Relaxed structures from a DFT study of interstitial H in amorphous InGaZnO4 (cooled at 270 K/ps)

They can include metastable forms and reference structures, such as a clean host or a free molecule. Learned potentials proposed many of the starting structures, and made any amorphous part.

A periodic cell (24 Ga, 1 H, 24 In, 96 O and 24 Zn atoms, charge -1), relaxed in HSE06:
169
Lattice="12.9558 0 0 0 12.9558 0 0 0 12.9558" pbc="T T T"
In 12.292 9.003 0.122
Zn 4.552 12.297 0.056
O 4.491 4.397 0.181
Ga 10.002 5.205 0.498
O 9.171 6.811 0.543
O 10.553 1.439 0.555
Zn 4.45 2.302 0.593
Zn 7.483 3.49 0.656
Ga 5.258 6.047 0.841
Ga 1.969 10.66 0.786
O 7.841 0.062 0.919
O 6.102 10.659 0.931
O 10.214 9.61 1.05
O 11.612 4.53 1.131
Zn 12.188 12.832 1.12
O 2.647 1.534 1.158
O 3.699 6.978 1.242
In 0.348 5.76 1.363
O 9.172 3.855 1.456
O 1.711 4.23 1.472
O 12.132 7.502 1.524
O 0.348 11.119 1.494
O 4.949 0.269 1.657
Ga 10.761 2.911 1.716
O 6.125 2.638 1.776
Zn 9.999 7.872 1.85
O 12.766 1.712 1.866
O 3.34 10.116 1.852
Ga 6.621 0.812 2.085
Ga 1.45 2.566 2.074
Zn 9.706 11.008 2.214
O 6.105 5.458 2.354
Zn 3.886 8.292 2.582
O 11.062 12.238 2.634
Ga 6.333 10.256 2.709
Zn 3.416 0.602 2.848
H 12.395 1.786 2.769
O 5.838 8.522 2.867
Ga 5.578 3.863 3.147
O 8.075 10.734 3.207
O 0.954 6.277 3.336
O 10.94 2.436 3.466
O 3.809 3.887 3.543
O 10.265 7.165 3.545
Ga 3.482 10.726 3.63
In 0.131 11.462 3.561
Zn 6.228 6.849 3.74
In 12.322 7.519 3.75
O 2.368 12.133 3.677
O 7.235 0.684 3.799
O 1.586 2.098 3.84
Zn 2.65 5.461 3.782
O 5.242 11.257 3.836
Zn 10.565 0.636 3.891
O 12.568 9.535 3.988
O 3.15 9.056 4.309
O 4.395 1.437 4.355
O 6.739 3.623 4.543
O 4.383 6.508 4.611
Ga 7.682 2.062 4.913
Ga 3.034 2.676 4.884
Ga 8.404 11.18 4.954
O 7.538 6.658 5.093
O 9.495 12.665 5.234
In 5.521 12.868 5.206
In 0.899 0.504 5.333
In 9.358 7.629 5.327
Zn 11.101 3.049 5.384
O 9.14 2.959 5.542
O 9.35 9.722 5.546
O 2.35 4.428 5.593
Ga 4.039 8.091 5.574
O 11.813 1.183 5.784
In 8.097 4.777 5.762
O 11.526 7.692 5.883
Zn 12.337 9.514 5.862
O 12.15 4.4 6.249
O 7.079 11.572 6.172
O 2.33 1.637 6.322
Zn 3.961 5.433 6.288
O 5.384 9.121 6.3
O 6.797 1.343 6.408
O 9.732 5.876 6.603
Ga 10.809 12.839 6.553
O 4.191 12.196 6.664
Ga 0.966 4.558 6.831
O 3.189 7.138 6.888
O 11.412 11.131 6.851
Ga 11.573 6.129 6.972
O 0.924 9.501 6.99
O 0.41 6.252 7.447
O 8.443 8.162 7.543
Ga 6.622 8.432 7.496
O 4.831 4.361 7.584
O 7.388 4.401 7.64
In 9.817 9.799 7.579
O 0.962 12.6 7.561
In 7.803 12.77 7.673
In 4.685 10.595 7.802
In 2.984 0.46 7.949
In 1.619 7.87 7.943
O 9.798 0.519 8.002
In 6.22 2.626 7.955
O 1.723 3.834 8.313
O 5.713 7.071 8.26
Zn 8.925 6.368 8.381
In 0.054 10.74 8.351
O 4.358 1.86 8.745
O 11.411 9.275 8.75
Ga 6.197 5.364 8.81
O 3.372 9.283 8.779
O 6.324 9.754 8.782
Ga 0.198 0.616 8.946
Zn 10.426 2.147 8.949
O 12.326 2.204 8.904
O 8.79 11.103 8.882
O 10.833 6.568 8.99
O 6.971 0.909 9.146
In 3.599 3.856 9.162
O 9.792 3.87 9.286
O 3.989 11.996 9.39
O 11.992 12.244 9.549
In 4.173 7.594 9.716
O 1.749 1.01 9.849
O 7.749 5.944 9.846
O 6.246 3.587 9.892
O 1.986 7.168 9.865
Zn 7.737 9.788 10.025
In 9.994 12.356 10.03
In 0.814 3.227 10.1
Ga 10.918 5.086 10.12
O 4.648 5.625 10.083
O 1.076 10.507 10.121
Ga 10.989 8.226 10.166
In 5.241 0.598 10.285
O 12.697 4.979 10.425
In 3.039 10.508 10.584
In 8.221 3.791 10.694
O 9.206 8.344 10.71
O 10.225 1.3 10.841
Ga 0.656 6.505 10.919
O 2.682 3.71 10.961
Zn 12.758 11.339 11.255
O 12.169 7.548 11.39
Zn 5.409 4.464 11.46
O 4.068 8.856 11.513
O 11.313 10.069 11.535
O 9.861 5.04 11.618
O 5.878 12.101 11.604
In 7.984 6.794 11.779
O 4.119 1.274 11.911
Zn 11.826 1.58 11.926
O 7.522 9.856 11.925
O 9.023 12.08 11.874
In 1.982 0.954 12.029
O 0.5 2.504 12.019
O 7.872 2.253 12.078
Zn 9.479 9.81 12.208
O 7.157 4.854 12.289
O 0.004 12.886 12.309
O 2.762 11.737 12.412
Ga 9.044 0.947 12.521
O 1.5 6.221 12.54
Zn 2.558 4.5 12.683
O 6.134 7.261 12.686
Zn 2.755 7.82 12.731
Zn 5.737 9.131 12.688
Ga 7.272 11.612 12.659
O 1.391 9.183 12.813

A periodic cell (24 Ga, 24 In, 96 O and 24 Zn atoms), relaxed in r2SCAN:
168
Lattice="12.9558 0 0 0 12.9558 0 0 0 12.9558" pbc="T T T"
In 12.377 8.966 0.038
Zn 4.582 12.246 0.033
O 4.5 4.379 0.204
O 10.558 1.342 0.485
Zn 4.526 2.31 0.527
Ga 10.114 5.207 0.507
O 9.285 6.831 0.519
Ga 1.955 10.592 0.637
Zn 7.602 3.438 0.666
Ga 5.223 6.04 0.909
O 5.926 10.639 0.89
Zn 12.107 0.063 1.029
O 7.993 12.784 1.026
O 2.591 1.489 1.145
O 10.027 9.775 1.103
O 0.189 10.93 1.119
O 11.713 4.555 1.179
O 9.325 3.766 1.33
In 0.441 5.77 1.339
O 3.665 6.996 1.3
O 1.758 4.158 1.533
O 12.159 7.534 1.5
O 5.025 0.299 1.586
Ga 10.956 2.836 1.744
O 6.214 2.605 1.757
Zn 9.957 8.023 1.84
O 12.589 1.778 1.898
Zn 9.322 11.336 1.99
Ga 6.717 0.769 2.067
Ga 1.283 2.482 2.06
O 2.986 10.209 2.075
O 6.134 5.476 2.393
Zn 3.694 8.35 2.643
O 11.073 12.177 2.596
Zn 3.553 0.855 2.738
Ga 6.057 10.323 2.725
O 5.642 8.571 2.929
Ga 5.695 3.84 3.139
In 12.809 11.091 3.122
O 7.822 10.792 3.183
O 0.996 6.268 3.326
O 10.501 2.509 3.514
O 10.179 7.112 3.466
O 3.925 3.864 3.571
Zn 2.703 5.434 3.723
In 12.24 7.347 3.725
O 7.233 0.618 3.805
Zn 10.693 0.672 3.784
O 1.731 1.93 3.802
Zn 6.157 6.905 3.763
O 4.869 11.349 3.804
Ga 3.095 10.766 3.867
O 12.488 9.373 4.006
O 1.58 11.869 4.103
O 4.378 1.364 4.357
O 3 9.027 4.439
O 6.894 3.517 4.485
O 4.329 6.498 4.614
Ga 7.835 1.946 4.923
Ga 3.103 2.703 4.885
Ga 8.36 11.153 4.89
O 7.463 6.627 5.114
O 9.48 12.642 5.142
In 5.522 12.825 5.214
Zn 11.025 3.12 5.272
In 9.31 7.586 5.285
In 1.091 0.552 5.402
O 11.974 0.853 5.435
O 2.346 4.416 5.528
O 9.318 9.699 5.471
Ga 4.008 8.061 5.62
O 9.162 2.838 5.819
In 8.09 4.72 5.751
O 11.493 7.611 5.849
Zn 12.389 9.366 5.881
O 12.152 4.311 6.225
O 7.039 11.513 6.152
Zn 3.98 5.387 6.283
O 5.402 9.091 6.26
O 6.802 1.288 6.385
O 2.464 1.721 6.394
Ga 10.843 12.732 6.412
O 9.729 5.801 6.55
O 4.084 12.123 6.59
O 11.476 11.043 6.749
Ga 0.983 4.521 6.792
Ga 11.552 6.067 6.976
O 3.248 7.073 6.982
O 0.985 9.467 6.955
O 0.405 6.213 7.38
Ga 6.661 8.38 7.435
O 4.872 4.303 7.546
O 8.485 8.095 7.49
In 9.844 9.747 7.507
O 0.985 12.599 7.463
In 7.853 12.736 7.618
O 7.439 4.405 7.668
In 4.741 10.578 7.77
O 9.897 0.468 7.881
In 6.298 2.607 7.938
In 1.612 7.818 7.942
In 3.048 0.428 7.999
O 5.758 7.013 8.198
O 1.782 3.86 8.284
Zn 8.917 6.277 8.349
In 0.087 10.706 8.313
O 11.454 9.229 8.692
O 3.383 9.279 8.734
O 4.441 1.824 8.754
Zn 10.427 2.146 8.786
O 12.343 2.189 8.77
Ga 6.237 5.336 8.829
O 6.361 9.679 8.761
O 8.808 11.056 8.817
Ga 0.201 0.594 8.877
O 10.837 6.528 8.932
O 7.115 0.911 9.139
In 3.662 3.82 9.167
O 9.805 3.836 9.263
O 4.089 11.982 9.381
O 12.016 12.216 9.492
In 4.212 7.564 9.615
O 1.756 0.982 9.788
O 6.267 3.545 9.914
O 7.776 5.924 9.862
O 2.023 7.132 9.855
In 10.003 12.34 9.946
In 0.835 3.204 10.024
Zn 7.777 9.707 10.004
Ga 10.931 5.06 10.097
O 4.683 5.595 10.077
Ga 11.014 8.206 10.129
O 1.101 10.541 10.102
In 5.361 0.631 10.297
O 12.72 4.954 10.349
In 3.083 10.464 10.543
In 8.261 3.704 10.714
O 9.231 8.338 10.68
O 10.221 1.301 10.752
Ga 0.692 6.45 10.893
O 2.712 3.615 10.959
Zn 12.753 11.348 11.238
O 12.196 7.495 11.344
Zn 5.458 4.487 11.491
O 4.13 8.791 11.459
O 11.337 10.022 11.489
O 9.909 5.009 11.612
O 5.948 12.122 11.6
Zn 11.822 1.612 11.822
In 8.031 6.74 11.806
O 9.018 12.028 11.795
O 4.142 1.248 11.905
O 7.509 9.778 11.93
In 1.998 0.968 11.989
O 0.488 2.532 11.965
O 7.812 2.117 12.091
Zn 9.508 9.77 12.198
O 0.031 12.919 12.248
O 7.221 4.781 12.295
Ga 9.085 0.88 12.426
O 2.809 11.7 12.37
O 1.566 6.135 12.498
Zn 2.851 7.709 12.639
Ga 7.282 11.514 12.642
Zn 2.546 4.361 12.697
O 6.147 7.189 12.73
O 1.506 9.076 12.674
Zn 5.74 9.051 12.673
